Relaxed structures from a DFT study of one Re atom on free-standing monolayer h-BN with a single B vacancy whose 3 rim atoms are replaced by O

They can include metastable forms and reference structures, such as a clean host or a free molecule. Learned potentials proposed many of the starting structures, and made any amorphous part.

A slab (B35N33O3Re, net moment 1 μB), relaxed in r2SCAN+rVV10:
72
Lattice="14.9964 0 0 -7.4982 12.9873 0 0 0 14" pbc="T T F"
O -0.029 1.545 5.876
B -1.241 2.186 6.01
B 7.497 0 6.091
B 9.989 0 6.1
N 4.988 1.437 6.133
N 7.494 1.443 6.104
N 9.999 1.441 6.089
N 12.519 1.421 6.052
B 6.238 2.163 6.141
B 8.745 2.165 6.11
B 11.256 2.154 6.082
N 8.741 3.608 6.141
N 11.244 3.6 6.108
B 9.992 4.327 6.144
N -2.496 10.093 6.141
N -0.001 10.097 6.136
B -1.248 10.819 6.115
B 1.245 10.82 6.137
N -3.732 12.251 6.126
N -1.246 12.262 6.086
N 1.246 12.263 6.098
N 3.737 12.261 6.136
B -2.491 12.985 6.102
N 2.474 1.405 6.212
B 3.721 2.146 6.203
N -1.26 3.616 6.15
N 6.24 3.606 6.192
B 7.489 4.329 6.189
B 12.489 4.332 6.151
N -2.508 5.773 6.185
N -0.006 5.773 6.24
N 7.491 5.775 6.236
N 9.988 5.774 6.186
B -1.254 6.49 6.2
B 8.738 6.5 6.23
B 11.24 6.492 6.188
N -3.755 7.936 6.192
N -1.253 7.933 6.181
N 1.246 7.934 6.227
B -2.5 8.652 6.17
B -0.002 8.654 6.181
B 2.494 8.653 6.23
B 9.994 8.656 6.231
N -4.995 10.1 6.241
N 2.493 10.097 6.186
B -3.738 10.813 6.168
B 3.737 10.818 6.199
B -4.969 12.963 6.236
B 4.99 12.962 6.155
N 3.735 3.593 6.28
B 0.002 4.329 6.259
B 2.48 4.316 6.331
B 4.983 4.32 6.252
N 2.493 5.767 6.299
N 4.993 5.77 6.279
B 1.246 6.489 6.263
B 3.741 6.487 6.285
B 6.242 6.498 6.273
N 3.744 7.934 6.268
N 6.248 7.95 6.298
N 8.738 7.951 6.268
B 4.992 8.656 6.281
B 7.493 8.689 6.311
N 4.989 10.101 6.266
B 6.218 10.848 6.32
O 6.154 12.229 6.313
B 1.185 2.134 6.439
N 1.234 3.609 6.381
N 7.496 10.156 6.359
B -6.222 10.84 6.353
O -6.139 12.224 6.452
Re 0.276 0.835 8.124

A slab (B35N33O3Re, net moment 1 μB), relaxed in r2SCAN+rVV10:
72
Lattice="14.9964 0 0 -7.4982 12.9873 0 0 0 14" pbc="T T F"
B 7.497 0.012 5.742
B 9.992 0.01 5.745
N 2.46 1.433 5.747
N 12.534 1.433 5.737
N 4.986 1.451 5.749
N 7.497 1.454 5.749
N 10.007 1.451 5.74
O -0.001 1.552 5.725
B -1.218 2.184 5.724
B 1.215 2.184 5.729
B 3.723 2.161 5.745
B 11.27 2.161 5.735
N -1.251 3.625 5.711
N 1.248 3.625 5.716
N 3.74 3.607 5.739
N 11.254 3.607 5.73
B -2.501 4.34 5.718
B -0.002 4.347 5.707
B 2.498 4.34 5.724
N -2.5 5.782 5.717
N -0.002 5.786 5.7
N 2.497 5.782 5.721
B -3.75 6.5 5.748
B -1.252 6.504 5.707
B 1.249 6.504 5.709
N -1.25 7.946 5.712
N 1.247 7.946 5.712
B -2.499 8.665 5.74
B -0.002 8.668 5.714
B 2.496 8.665 5.738
N -0.002 10.111 5.723
B -1.249 10.833 5.738
B 1.246 10.833 5.735
N -1.249 12.276 5.744
N 1.246 12.276 5.739
B 5.001 0.01 5.754
B 6.242 2.174 5.755
B 8.752 2.174 5.751
N 6.245 3.615 5.772
N 8.748 3.615 5.768
B 4.993 4.333 5.761
B 7.497 4.34 5.797
B 10.001 4.333 5.755
N 4.994 5.777 5.774
N 9.999 5.777 5.771
B 3.747 6.5 5.75
B 6.244 6.506 5.842
B 8.749 6.506 5.841
N -3.747 7.944 5.76
N 3.744 7.944 5.759
B -4.998 8.657 5.836
B 4.995 8.657 5.833
N -2.496 10.109 5.756
N 2.493 10.109 5.75
N 4.99 10.108 5.849
B -3.741 10.829 5.795
B 3.738 10.829 5.787
O -6.158 12.236 5.812
O 6.155 12.236 5.803
N -3.741 12.272 5.775
N 3.738 12.272 5.765
B -5.002 12.972 5.776
B 4.999 12.972 5.766
N 7.497 5.781 5.85
N 6.234 7.944 5.905
N 8.759 7.944 5.906
N -4.993 10.108 5.855
B -6.216 10.873 5.864
B 6.213 10.872 5.859
N 7.497 10.188 5.967
B 7.496 8.673 6.158
Re 7.503 9.476 8.3

A slab (B35N33O3Re, net moment 1 μB), relaxed in r2SCAN+rVV10:
72
Lattice="14.9964 0 0 -7.4982 12.9873 0 0 0 14" pbc="T T F"
O -6.401 11.926 6.009
B -6.191 10.794 6.733
O 6.024 12.174 6.782
N -4.949 10.086 7.064
B 6.17 10.796 7.134
N 7.486 10.166 7.197
B 4.95 12.945 7.23
B -4.973 8.675 7.3
N 12.566 1.396 7.438
N 8.755 7.966 7.412
B 7.512 8.702 7.446
N 4.963 10.091 7.421
B -3.773 10.841 7.433
N 3.714 12.258 7.422
B 9.974 0.001 7.545
N 10.018 1.442 7.548
B 11.284 2.144 7.516
N 10.011 5.774 7.525
B -3.735 6.495 7.517
B 8.762 6.517 7.521
N -3.736 7.933 7.455
B -2.498 8.669 7.512
N -2.511 10.111 7.533
B 3.715 10.812 7.474
B -1.201 2.146 7.615
B 8.759 2.169 7.618
N -1.219 3.582 7.64
N 8.765 3.613 7.615
N 11.275 3.589 7.555
B -2.478 4.317 7.581
B 10.016 4.328 7.565
N -2.483 5.76 7.573
N 7.515 5.792 7.62
B -1.243 6.498 7.616
B 6.269 6.521 7.649
N -1.248 7.939 7.594
N 6.266 7.972 7.58
B -0.006 8.665 7.645
B 4.997 8.662 7.575
N -0.015 10.107 7.65
N 2.479 10.103 7.606
B -1.271 10.832 7.629
B 1.228 10.827 7.631
N 1.231 12.272 7.624
B 7.474 0.007 7.665
N 7.505 1.452 7.682
N 6.265 3.622 7.739
B 0.019 4.34 7.716
B 7.514 4.343 7.661
N 0.008 5.775 7.692
N 5.02 5.797 7.731
B 1.258 6.503 7.721
B 3.764 6.509 7.735
N 1.248 7.942 7.691
N 3.752 7.948 7.682
B 2.495 8.662 7.664
N -3.804 12.267 7.733
N -1.275 12.276 7.675
B -2.544 12.985 7.747
O 0.069 1.504 7.821
N 5.001 1.451 7.819
B 6.252 2.171 7.751
N 1.271 3.637 7.802
N 3.77 3.632 7.826
B 2.528 4.355 7.805
B 5.02 4.351 7.769
N 2.513 5.792 7.767
B 1.311 2.216 7.87
B 3.763 2.183 7.865
Re -7.102 12.365 7.89
N 2.511 1.474 7.952
B -5.08 12.972 7.991

A slab (B35N33O3Re, net moment 1 μB), relaxed in r2SCAN+rVV10:
72
Lattice="14.9964 0 0 -7.4982 12.9873 0 0 0 14" pbc="T T F"
O 2.139 0.009 5.729
Re -6.965 12.502 6.608
B 2.593 0.127 7.074
B 8.649 10.737 7.481
N -3.76 12.275 7.536
O 0.036 1.568 7.582
B -3.799 10.842 7.638
N 2.496 1.504 7.68
N -5.055 10.09 7.653
O 6.165 12.132 7.718
N 12.556 1.386 7.772
B -1.215 2.175 7.751
B 1.284 2.225 7.767
N -2.545 10.104 7.826
B 4.993 12.926 7.811
B -2.53 12.977 7.769
N 4.987 1.441 7.877
N 10.014 1.417 7.922
B 11.273 2.127 7.872
B 3.738 2.176 7.911
N -1.251 3.6 7.903
N 11.255 3.572 7.917
B 12.488 4.319 7.938
N -3.781 7.93 7.924
B -2.537 8.665 7.915
B 9.963 8.659 7.872
N 7.438 10.041 7.945
B 6.189 10.726 7.948
B -1.29 10.818 7.902
N -1.271 12.258 7.892
N 7.496 1.427 7.969
B 6.235 2.147 7.99
B 8.749 2.142 7.973
N 1.243 3.63 8.024
N 8.748 3.582 8.018
B -0.007 4.34 8.01
B 9.996 4.301 7.984
N 9.987 5.746 8.007
N -2.517 5.76 7.983
B -1.276 6.496 8.03
B 11.226 6.487 7.974
N -1.283 7.937 8.013
N 8.725 7.912 8.019
N -0.034 10.094 8.013
B 1.216 10.809 8.043
N 3.746 12.235 7.955
N 1.237 12.251 7.99
B -0.022 12.972 7.951
B 2.488 12.965 7.957
N 3.74 3.607 8.131
N 6.242 3.588 8.109
B 2.497 4.333 8.141
B 7.492 4.303 8.102
N -0.023 5.774 8.091
B 8.736 6.47 8.068
B 7.467 8.61 8.091
B -0.033 8.654 8.064
N 2.468 10.085 8.127
N 4.954 10.058 8.139
B 3.714 10.79 8.077
B 4.991 4.311 8.18
N 7.489 5.746 8.157
N 2.478 5.769 8.232
B 1.228 6.49 8.172
B 6.234 6.46 8.231
N 1.218 7.931 8.166
N 6.221 7.9 8.236
B 2.469 8.641 8.197
B 4.97 8.613 8.232
N 4.983 5.751 8.265
B 3.731 6.474 8.27
N 3.718 7.915 8.271

A slab (B35N33O3Re, net moment 1 μB), relaxed in r2SCAN+rVV10:
72
Lattice="14.9964 0 0 -7.4982 12.9873 0 0 0 14" pbc="T T F"
N 10.008 5.755 5.729
B -3.737 6.478 5.726
N -3.724 7.92 5.726
B 9.999 4.315 5.817
N -2.484 5.773 5.766
N 7.502 5.75 5.836
B -1.234 6.494 5.829
B 8.756 6.464 5.761
N -1.225 7.935 5.837
N 8.769 7.905 5.757
B -4.976 8.618 5.763
B -2.475 8.646 5.805
N 8.749 3.593 5.889
N 11.251 3.611 5.869
B -2.503 4.338 5.858
B 7.498 4.308 5.894
N 0.017 5.778 5.91
B 6.255 6.475 5.926
B 7.523 8.615 5.903
B 0.027 8.658 5.942
N -4.961 10.063 5.857
N -2.474 10.089 5.877
B -3.72 10.794 5.923
N 7.495 1.432 6.035
B 6.242 2.146 6.029
B 8.756 2.151 6.013
N -1.249 3.635 5.976
N 6.243 3.587 5.98
B 0.001 4.344 5.99
B 4.995 4.306 6.012
N 2.511 5.765 6.015
N 5.003 5.75 5.987
B 1.269 6.5 5.971
B 3.765 6.492 6.024
N 1.277 7.941 5.992
N 6.266 7.917 5.975
N 0.027 10.099 5.996
B -6.195 10.73 6.049
B -1.222 10.813 5.964
N -3.752 12.24 6.046
N -1.244 12.255 6.018
B -2.494 12.969 6.048
N 4.976 1.422 6.08
N 10.004 1.446 6.127
B 3.718 2.131 6.128
B 11.252 2.181 6.092
N 1.245 3.604 6.096
N 3.735 3.576 6.081
B 2.503 4.324 6.061
N 3.775 7.935 6.076
B 2.531 8.67 6.089
B 5.028 8.664 6.126
N 7.552 10.045 6.052
B 1.284 10.822 6.107
N 1.265 12.263 6.117
B 0.016 12.977 6.057
N 2.435 1.391 6.228
B 1.209 2.18 6.249
B 13.706 2.229 6.234
N 2.538 10.109 6.182
B -4.999 12.931 6.189
B 2.524 12.982 6.238
N 12.494 1.508 6.324
N 5.049 10.094 6.348
O -6.171 12.136 6.282
O -0.041 1.572 6.418
B 3.793 10.846 6.367
B 6.342 10.741 6.518
N 3.754 12.28 6.469
B 12.398 0.132 6.929
Re 6.96 12.505 7.392
O 12.853 0.013 8.274

A slab (B35N33O3Re, net moment 3 μB), relaxed in r2SCAN+rVV10:
72
Lattice="14.9964 0 0 -7.4982 12.9873 0 0 0 14" pbc="T T F"
Re -6.936 12.316 5.877
N -5.001 10.109 7.624
B -6.253 10.889 7.565
O 6.147 12.187 7.563
N 10.005 1.44 7.743
N 12.535 1.413 7.65
O 0.005 1.538 7.69
B 11.266 2.149 7.698
B -1.223 2.174 7.685
N -1.255 3.611 7.736
N 11.249 3.596 7.707
B 9.994 4.327 7.733
B 12.489 4.332 7.722
N -2.51 5.773 7.734
N 9.988 5.773 7.725
B 11.235 6.499 7.718
N -3.761 7.94 7.704
N 8.732 7.951 7.727
B -2.511 8.659 7.74
B 9.986 8.676 7.673
B -3.76 10.816 7.743
B 4.99 12.951 7.661
B 7.49 0.002 7.821
B 9.987 -0.001 7.782
N 7.494 1.446 7.821
B 1.222 2.18 7.845
B 8.748 2.165 7.778
N 8.744 3.607 7.771
B -0.008 4.338 7.802
B 7.493 4.332 7.817
N -0.011 5.775 7.815
N 7.491 5.776 7.814
B -1.262 6.496 7.772
B 8.737 6.507 7.754
N -1.261 7.936 7.776
B -0.013 8.658 7.825
B 7.485 8.687 7.805
N -2.506 10.101 7.763
N -0.012 10.101 7.828
N 7.467 10.137 7.797
B -1.261 10.823 7.806
B 1.234 10.822 7.842
B 3.725 10.813 7.847
B 6.203 10.804 7.776
N -3.747 12.265 7.85
N -1.255 12.268 7.821
N 1.242 12.266 7.82
N 3.736 12.258 7.775
B 4.994 0.001 7.851
N 2.459 1.431 7.946
N 4.984 1.444 7.893
B 3.725 2.157 7.918
B 6.239 2.166 7.86
N 1.241 3.616 7.864
N 3.736 3.602 7.911
N 6.242 3.609 7.863
B 2.493 4.332 7.901
B 4.99 4.327 7.893
N 2.489 5.771 7.905
N 4.991 5.771 7.901
B 1.239 6.494 7.867
B 3.739 6.49 7.915
B 6.242 6.499 7.866
N 1.236 7.935 7.871
N 3.733 7.931 7.925
N 6.239 7.944 7.877
B 4.983 8.647 7.909
B 2.485 8.653 7.896
N 2.48 10.097 7.874
N 4.968 10.089 7.888
B -4.995 12.965 7.988
O -6.156 12.236 8.123

A slab (B35N33O3Re, net moment 3 μB), relaxed in r2SCAN+rVV10:
72
Lattice="14.9964 0 0 -7.4982 12.9873 0 0 0 14" pbc="T T F"
N 2.466 1.411 5.684
N 4.993 1.433 5.705
N 7.504 1.435 5.718
N 10.015 1.433 5.713
N 12.542 1.411 5.694
O 0.006 1.532 5.69
B 3.731 2.142 5.695
B 11.277 2.142 5.708
B -1.215 2.168 5.694
B 1.228 2.168 5.687
B 6.249 2.155 5.712
B 8.76 2.155 5.718
N -1.244 3.607 5.694
N 1.256 3.607 5.684
N 3.748 3.59 5.692
N 6.253 3.598 5.708
N 8.756 3.598 5.718
N 11.261 3.59 5.712
B -2.494 4.323 5.708
B 0.006 4.329 5.695
B 2.507 4.323 5.689
B 5.001 4.316 5.699
B 7.504 4.32 5.712
B 10.007 4.316 5.717
N -2.494 5.764 5.714
N 0.006 5.768 5.702
N 2.507 5.764 5.692
N 5.006 5.763 5.694
N 7.504 5.765 5.706
N 10.003 5.763 5.715
B -3.744 6.484 5.716
B -1.245 6.486 5.712
B 1.257 6.486 5.7
B 3.756 6.484 5.692
B 6.257 6.49 5.697
B 8.752 6.49 5.709
N -3.743 7.926 5.714
N -1.243 7.928 5.717
N 1.256 7.928 5.705
N 3.755 7.926 5.691
N 6.259 7.939 5.689
N 8.75 7.939 5.701
B -4.991 8.647 5.705
B -2.493 8.648 5.717
B 0.006 8.649 5.715
B 2.505 8.648 5.7
B 5.004 8.647 5.687
B 7.504 8.677 5.692
N -4.985 10.088 5.694
N -2.489 10.09 5.715
N 0.006 10.092 5.718
N 2.502 10.09 5.702
N 4.998 10.088 5.682
N 7.504 10.138 5.681
B -6.217 10.832 5.687
B -3.735 10.809 5.704
B -1.242 10.814 5.718
B 1.254 10.814 5.713
B 3.748 10.809 5.694
B 6.23 10.832 5.685
O -6.157 12.208 5.683
O 6.17 12.208 5.689
N -3.736 12.253 5.696
N -1.242 12.257 5.717
N 1.255 12.257 5.715
N 3.748 12.253 5.694
B -4.996 12.948 5.689
B 5.008 12.948 5.693
B -2.491 12.978 5.708
B 0.006 12.98 5.719
B 2.503 12.978 5.709
Re -7.491 12.978 8.319

A slab (B35N33O3Re, net moment 1 μB), relaxed in r2SCAN+rVV10:
72
Lattice="14.9964 0 0 -7.4982 12.9873 0 0 0 14" pbc="T T F"
O -6.151 12.236 5.877
B -4.99 12.965 6.012
N 2.465 1.431 6.054
N 4.99 1.445 6.111
B 3.731 2.158 6.084
B 6.245 2.167 6.149
N 1.247 3.616 6.134
N 3.742 3.603 6.092
N 6.247 3.609 6.149
B 2.499 4.333 6.099
B 4.996 4.328 6.116
N 2.495 5.772 6.096
N 4.996 5.772 6.11
B 1.245 6.494 6.13
B 3.745 6.491 6.092
B 6.248 6.499 6.149
N 1.242 7.935 6.128
N 3.739 7.931 6.086
N 6.244 7.945 6.141
B 4.989 8.648 6.107
B 2.49 8.654 6.111
N 2.486 10.098 6.138
N 4.973 10.089 6.13
N -3.741 12.266 6.15
B 5 0.001 6.151
B 7.496 0.003 6.187
B 9.993 0 6.233
N 7.5 1.446 6.19
B 1.228 2.181 6.157
B 8.753 2.166 6.236
N 8.75 3.608 6.244
B -0.002 4.338 6.196
B 7.498 4.333 6.198
N -0.005 5.775 6.179
N 7.496 5.777 6.201
B -1.256 6.497 6.223
N -1.255 7.937 6.218
B -0.008 8.658 6.172
B 7.491 8.687 6.21
N -2.501 10.101 6.233
N -0.006 10.102 6.172
N 7.473 10.138 6.217
B -1.256 10.824 6.194
B 1.24 10.823 6.166
B 3.731 10.814 6.169
B 6.208 10.804 6.241
N -1.249 12.269 6.182
N 1.248 12.267 6.191
N 3.742 12.259 6.243
N 10.011 1.441 6.273
O 0.011 1.539 6.316
B 11.272 2.15 6.315
B -1.217 2.174 6.323
N -1.249 3.611 6.266
N 11.255 3.597 6.303
B -2.502 4.332 6.281
B 10 4.328 6.279
N -2.504 5.773 6.265
N 9.994 5.774 6.284
B 8.743 6.507 6.259
B 11.241 6.5 6.285
N -3.755 7.941 6.296
N 8.738 7.952 6.285
B -5.005 8.677 6.332
B -2.506 8.66 6.256
B -3.755 10.817 6.256
N 12.542 1.413 6.364
N -4.995 10.11 6.38
B -6.247 10.891 6.441
B 4.996 12.951 6.356
O 6.154 12.188 6.454
Re -6.917 12.337 8.123

A slab (B35N33O3), relaxed in r2SCAN+rVV10:
71
Lattice="14.9964 0 0 -7.4982 12.9873 0 0 0 14" pbc="T T F"
N 2.456 1.417 6.99
N 4.983 1.438 6.995
N 7.494 1.441 6.999
N 10.006 1.438 6.999
N 12.533 1.417 6.994
O -0.004 1.541 6.986
B 3.719 2.147 6.994
B 11.27 2.147 6.997
B -1.221 2.171 6.992
B 1.213 2.171 6.991
B 6.239 2.16 6.997
B 8.75 2.16 6.999
N -1.254 3.613 6.998
N 1.246 3.613 6.998
N 3.738 3.595 6.997
N 6.243 3.604 6.999
N 8.746 3.604 7
N 11.251 3.595 6.999
B -0.004 4.335 7.001
B 2.496 4.328 7.001
B 4.991 4.322 7
B 7.494 4.326 7.001
B 9.998 4.322 7.001
B 12.493 4.328 7.001
N -2.504 5.77 7.006
N -0.004 5.774 7.008
N 2.497 5.77 7.008
N 4.996 5.769 7.005
N 7.494 5.772 7.003
N 9.993 5.769 7.004
B -1.255 6.492 7.009
B 1.247 6.492 7.01
B 3.746 6.49 7.009
B 6.247 6.497 7.005
B 8.742 6.497 7.004
B 11.242 6.49 7.006
N -3.753 7.932 7.006
N -1.253 7.934 7.011
N 1.246 7.934 7.014
N 3.745 7.932 7.012
N 6.249 7.945 7.007
N 8.74 7.945 7.004
B -2.503 8.654 7.008
B -0.004 8.655 7.013
B 2.495 8.654 7.014
B 4.994 8.654 7.009
B 7.494 8.686 7.004
B 9.995 8.654 7.004
N -4.995 10.094 7
N -2.499 10.096 7.005
N -0.004 10.098 7.011
N 2.491 10.096 7.013
N 4.988 10.094 7.008
N 7.494 10.144 7.001
B -6.228 10.844 6.998
B -3.746 10.816 7
B -1.252 10.82 7.006
B 1.244 10.82 7.01
B 3.738 10.816 7.008
B 6.221 10.844 7.001
O -6.166 12.213 6.994
O 6.158 12.213 6.996
N -3.746 12.259 6.995
N -1.252 12.263 7.001
N 1.244 12.263 7.006
N 3.738 12.259 7.003
B -5.011 12.952 6.993
B -2.502 12.984 6.997
B -0.004 12.986 7.002
B 2.494 12.984 7.003
B 5.004 12.952 6.997
